Relaxed structures from a DFT study of the coherent interface of Ir(111) with Ru(0001)

They can include metastable forms and reference structures, such as a clean host or a free molecule. Learned potentials proposed many of the starting structures, and made any amorphous part.

A periodic cell (Ir73Ru48), relaxed in r2SCAN with the first 24 atoms held:
121
Lattice="8.1561 4.7089 0 -8.1561 4.7089 0 0 0 21.8295" pbc="T T T"
Ir -0.006 1.57 1.082
Ir 2.713 1.57 1.082
Ir -4.084 3.924 1.082
Ir -1.366 3.924 1.082
Ir 1.353 3.924 1.082
Ir 4.072 3.924 1.082
Ir 6.791 3.924 1.082
Ir -2.725 6.279 1.082
Ir -0.006 6.279 1.082
Ir 2.713 6.279 1.082
Ir 5.431 6.279 1.082
Ir 1.353 8.633 1.082
Ru -1.366 2.355 20.739
Ru 1.353 2.355 20.739
Ru 4.072 2.355 20.739
Ru -5.444 4.709 20.739
Ru -2.725 4.709 20.739
Ru -0.006 4.709 20.739
Ru 2.713 4.709 20.739
Ru 5.431 4.709 20.739
Ru 8.15 4.709 20.739
Ru -1.366 7.064 20.739
Ru 1.353 7.064 20.739
Ru 4.072 7.064 20.739
Ir 1.352 0.787 3.304
Ir -2.727 3.14 3.304
Ir -0.008 3.14 3.305
Ir 2.705 3.145 3.3
Ir 5.427 3.142 3.306
Ir -4.082 5.501 3.297
Ir -1.368 5.496 3.306
Ir 1.352 5.494 3.31
Ir 4.063 5.498 3.3
Ir 6.785 5.488 3.297
Ir -0.009 7.849 3.306
Ir 2.711 7.849 3.305
Ir -0.007 0.006 5.494
Ir -1.37 2.335 5.482
Ir 1.354 2.364 5.507
Ir 4.064 2.362 5.503
Ir -5.429 4.723 5.482
Ir -2.73 4.707 5.494
Ir -0.01 4.71 5.493
Ir 2.712 4.709 5.518
Ir 5.421 4.712 5.503
Ir -1.373 7.068 5.502
Ir 1.35 7.066 5.493
Ir 4.064 7.058 5.507
Ir -6.756 3.941 7.641
Ir -1.357 3.875 7.641
Ir -0.007 1.574 7.707
Ir 2.701 1.581 7.707
Ir -4.088 3.923 7.707
Ir 1.346 3.932 7.725
Ir 4.065 3.928 7.72
Ir 6.773 3.944 7.678
Ir -2.751 6.284 7.678
Ir -0.013 6.283 7.712
Ir 2.702 6.282 7.725
Ir 5.416 6.283 7.707
Ir -1.521 5.336 9.719
Ir 0.052 8.062 9.719
Ir -1.394 0.805 9.921
Ir 1.368 0.816 9.927
Ir -2.745 3.111 9.927
Ir -0.018 3.148 9.944
Ir 2.692 3.147 9.93
Ir -4.116 5.509 9.921
Ir 1.362 5.489 9.934
Ir 4.055 5.507 9.93
Ir 2.699 7.854 9.944
Ir -2.698 7.833 9.957
Ir -0.64 6.644 11.499
Ir 3.894 2.314 12.094
Ir 5.377 4.883 12.094
Ir -1.357 2.34 12.219
Ir 1.333 2.285 12.213
Ir -4.034 2.407 12.213
Ir -5.427 4.709 12.219
Ir -2.688 4.733 12.193
Ir 2.705 4.714 12.206
Ir -0.008 9.374 12.193
Ir 0.056 4.474 12.338
Ir 1.588 7.128 12.338
Ir -2.032 7.448 13.033
Ru -2.738 1.581 14.409
Ru 0.023 1.583 14.416
Ru 2.696 1.575 14.409
Ru -6.807 3.947 14.422
Ru -4.081 3.892 14.416
Ru -1.387 3.917 14.422
Ru 1.401 3.917 14.43
Ru 4.067 3.927 14.419
Ru 2.743 6.241 14.43
Ru 0.005 6.272 14.408
Ru 6.88 4.202 14.654
Ru -2.92 6.062 14.654
Ru -1.36 2.355 16.546
Ru 1.355 2.365 16.54
Ru -5.441 4.704 16.546
Ru -0.003 4.713 16.513
Ru -1.371 7.067 16.531
Ru 1.351 7.059 16.513
Ru 4.064 7.057 16.54
Ru 4.031 2.369 16.584
Ru -2.71 4.627 16.626
Ru -8.084 4.738 16.626
Ru 2.725 4.702 16.558
Ru 5.398 4.738 16.584
Ru 1.351 3.928 18.649
Ru 6.791 3.926 18.649
Ru -2.726 6.277 18.649
Ru -0.004 6.277 18.638
Ru 2.708 6.279 18.649
Ru -2.726 1.578 18.656
Ru -0.001 1.582 18.659
Ru 2.705 1.567 18.656
Ru -4.092 3.913 18.659
Ru -1.338 3.919 18.672
Ru 4.07 3.926 18.666
Ru 1.371 8.612 18.672

A slab (Ir72Ru48), relaxed in r2SCAN with the first 24 atoms held:
120
Lattice="8.1561 4.7089 0 -8.1561 4.7089 0 0 0 32.6574" pbc="T T F"
Ru -1.365 2.354 12.839
Ru 1.354 2.354 12.839
Ru 4.073 2.354 12.839
Ru -5.443 4.709 12.839
Ru -2.724 4.709 12.839
Ru -0.005 4.709 12.839
Ru 2.713 4.709 12.839
Ru 5.432 4.709 12.839
Ru 8.151 4.709 12.839
Ru -1.365 7.063 12.839
Ru 1.354 7.063 12.839
Ru 4.073 7.063 12.839
Ir -0.005 1.57 15.011
Ir 2.713 1.57 15.011
Ir -4.083 3.924 15.011
Ir -1.365 3.924 15.011
Ir 1.354 3.924 15.011
Ir 4.073 3.924 15.011
Ir 6.791 3.924 15.011
Ir -2.724 6.278 15.011
Ir -0.005 6.278 15.011
Ir 2.713 6.278 15.011
Ir 5.432 6.278 15.011
Ir 1.354 8.633 15.011
Ru -0.005 1.57 6.546
Ru 2.713 1.57 6.546
Ru -4.083 3.924 6.546
Ru -1.365 3.924 6.546
Ru 1.354 3.924 6.546
Ru 4.073 3.924 6.546
Ru 6.791 3.924 6.546
Ru -2.724 6.278 6.546
Ru -0.005 6.278 6.546
Ru 2.713 6.278 6.546
Ru 5.432 6.278 6.546
Ru 1.354 8.633 6.546
Ru -1.365 2.354 8.591
Ru 1.354 2.354 8.591
Ru 4.073 2.354 8.591
Ru -5.443 4.709 8.591
Ru -2.724 4.709 8.591
Ru -0.005 4.709 8.591
Ru 2.713 4.709 8.591
Ru 5.432 4.709 8.591
Ru 8.151 4.709 8.591
Ru -1.365 7.063 8.591
Ru 1.354 7.063 8.591
Ru 4.073 7.063 8.591
Ru -0.005 1.57 10.72
Ru 2.713 1.57 10.72
Ru -4.083 3.924 10.72
Ru -1.365 3.924 10.72
Ru 1.354 3.924 10.72
Ru 4.073 3.924 10.72
Ru 6.791 3.924 10.72
Ru -2.724 6.278 10.72
Ru -0.005 6.278 10.72
Ru 2.713 6.278 10.72
Ru 5.432 6.278 10.72
Ru 1.354 8.633 10.72
Ir 1.354 0.785 17.258
Ir -2.724 3.139 17.258
Ir -0.005 3.139 17.258
Ir 2.713 3.139 17.258
Ir 5.432 3.139 17.258
Ir -4.083 5.494 17.258
Ir -1.365 5.494 17.258
Ir 1.354 5.494 17.258
Ir 4.073 5.494 17.258
Ir 6.791 5.494 17.258
Ir -0.005 7.848 17.258
Ir 2.713 7.848 17.258
Ir -1.365 2.354 19.474
Ir 1.354 2.354 19.474
Ir 4.073 2.354 19.474
Ir -5.443 4.709 19.474
Ir -2.724 4.709 19.474
Ir -0.005 4.709 19.474
Ir 2.713 4.709 19.474
Ir 5.432 4.709 19.474
Ir 8.151 4.709 19.474
Ir -1.365 7.063 19.474
Ir 1.354 7.063 19.474
Ir 4.073 7.063 19.474
Ir -0.005 1.57 21.7
Ir 2.713 1.57 21.7
Ir -4.083 3.924 21.7
Ir -1.365 3.924 21.7
Ir 1.354 3.924 21.7
Ir 4.073 3.924 21.7
Ir 6.791 3.924 21.7
Ir -2.724 6.278 21.7
Ir -0.005 6.278 21.7
Ir 2.713 6.278 21.7
Ir 5.432 6.278 21.7
Ir 1.354 8.633 21.7
Ir 1.354 0.785 23.906
Ir -2.724 3.139 23.906
Ir -0.005 3.139 23.906
Ir 2.713 3.139 23.906
Ir 5.432 3.139 23.906
Ir -4.083 5.494 23.906
Ir -1.365 5.494 23.906
Ir 1.354 5.494 23.906
Ir 4.073 5.494 23.906
Ir 6.791 5.494 23.906
Ir -0.005 7.848 23.906
Ir 2.713 7.848 23.906
Ir -1.365 2.354 26.078
Ir 1.354 2.354 26.078
Ir 4.073 2.354 26.078
Ir -5.443 4.709 26.078
Ir -2.724 4.709 26.078
Ir -0.005 4.709 26.078
Ir 2.713 4.709 26.078
Ir 5.432 4.709 26.078
Ir 8.151 4.709 26.078
Ir -1.365 7.063 26.078
Ir 1.354 7.063 26.078
Ir 4.073 7.063 26.078

A slab (Ir72Ru48), relaxed in r2SCAN with the first 24 atoms held:
120
Lattice="8.1561 4.7089 0 -8.1561 4.7089 0 0 0 32.5805" pbc="T T F"
Ru -1.365 2.355 15.011
Ru 1.353 2.355 15.011
Ru 4.072 2.355 15.011
Ru -5.443 4.709 15.011
Ru -2.725 4.709 15.011
Ru -0.006 4.709 15.011
Ru 2.713 4.709 15.011
Ru 5.431 4.709 15.011
Ru 8.15 4.709 15.011
Ru -1.365 7.064 15.011
Ru 1.353 7.064 15.011
Ru 4.072 7.064 15.011
Ir -0.006 1.57 17.183
Ir 2.713 1.57 17.183
Ir -4.084 3.924 17.183
Ir -1.365 3.924 17.183
Ir 1.353 3.924 17.183
Ir 4.072 3.924 17.183
Ir 6.791 3.924 17.183
Ir -2.725 6.279 17.183
Ir -0.006 6.279 17.183
Ir 2.713 6.279 17.183
Ir 5.431 6.279 17.183
Ir 1.353 8.633 17.183
Ir -1.365 2.355 6.539
Ir 1.353 2.355 6.539
Ir 4.072 2.355 6.539
Ir -5.443 4.709 6.539
Ir -2.725 4.709 6.539
Ir -0.006 4.709 6.539
Ir 2.713 4.709 6.539
Ir 5.431 4.709 6.539
Ir 8.15 4.709 6.539
Ir -1.365 7.064 6.539
Ir 1.353 7.064 6.539
Ir 4.072 7.064 6.539
Ru -0.006 1.57 8.661
Ru 2.713 1.57 8.661
Ru -4.084 3.924 8.661
Ru -1.365 3.924 8.661
Ru 1.353 3.924 8.661
Ru 4.072 3.924 8.661
Ru 6.791 3.924 8.661
Ru -2.725 6.279 8.661
Ru -0.006 6.279 8.661
Ru 2.713 6.279 8.661
Ru 5.431 6.279 8.661
Ru 1.353 8.633 8.661
Ru -1.365 2.355 10.768
Ru 1.353 2.355 10.768
Ru 4.072 2.355 10.768
Ru -5.443 4.709 10.768
Ru -2.725 4.709 10.768
Ru -0.006 4.709 10.768
Ru 2.713 4.709 10.768
Ru 5.431 4.709 10.768
Ru 8.15 4.709 10.768
Ru -1.365 7.064 10.768
Ru 1.353 7.064 10.768
Ru 4.072 7.064 10.768
Ru -0.006 1.57 12.899
Ru 2.713 1.57 12.899
Ru -4.084 3.924 12.899
Ru -1.365 3.924 12.899
Ru 1.353 3.924 12.899
Ru 4.072 3.924 12.899
Ru 6.791 3.924 12.899
Ru -2.725 6.279 12.899
Ru -0.006 6.279 12.899
Ru 2.713 6.279 12.899
Ru 5.431 6.279 12.899
Ru 1.353 8.633 12.899
Ir 1.353 0.785 19.434
Ir -2.725 3.139 19.434
Ir -0.006 3.139 19.434
Ir 2.713 3.139 19.434
Ir 5.431 3.139 19.434
Ir -4.084 5.494 19.434
Ir -1.365 5.494 19.434
Ir 1.353 5.494 19.434
Ir 4.072 5.494 19.434
Ir 6.791 5.494 19.434
Ir -0.006 7.848 19.434
Ir 2.713 7.848 19.434
Ir -1.365 2.355 21.656
Ir 1.353 2.355 21.656
Ir 4.072 2.355 21.656
Ir -5.443 4.709 21.656
Ir -2.725 4.709 21.656
Ir -0.006 4.709 21.656
Ir 2.713 4.709 21.656
Ir 5.431 4.709 21.656
Ir 8.15 4.709 21.656
Ir -1.365 7.064 21.656
Ir 1.353 7.064 21.656
Ir 4.072 7.064 21.656
Ir -0.006 1.57 23.862
Ir 2.713 1.57 23.862
Ir -4.084 3.924 23.862
Ir -1.365 3.924 23.862
Ir 1.353 3.924 23.862
Ir 4.072 3.924 23.862
Ir 6.791 3.924 23.862
Ir -2.725 6.279 23.862
Ir -0.006 6.279 23.862
Ir 2.713 6.279 23.862
Ir 5.431 6.279 23.862
Ir 1.353 8.633 23.862
Ir 1.353 0.785 26.033
Ir -2.725 3.139 26.033
Ir -0.006 3.139 26.033
Ir 2.713 3.139 26.033
Ir 5.431 3.139 26.033
Ir -4.084 5.494 26.033
Ir -1.365 5.494 26.033
Ir 1.353 5.494 26.033
Ir 4.072 5.494 26.033
Ir 6.791 5.494 26.033
Ir -0.006 7.848 26.033
Ir 2.713 7.848 26.033
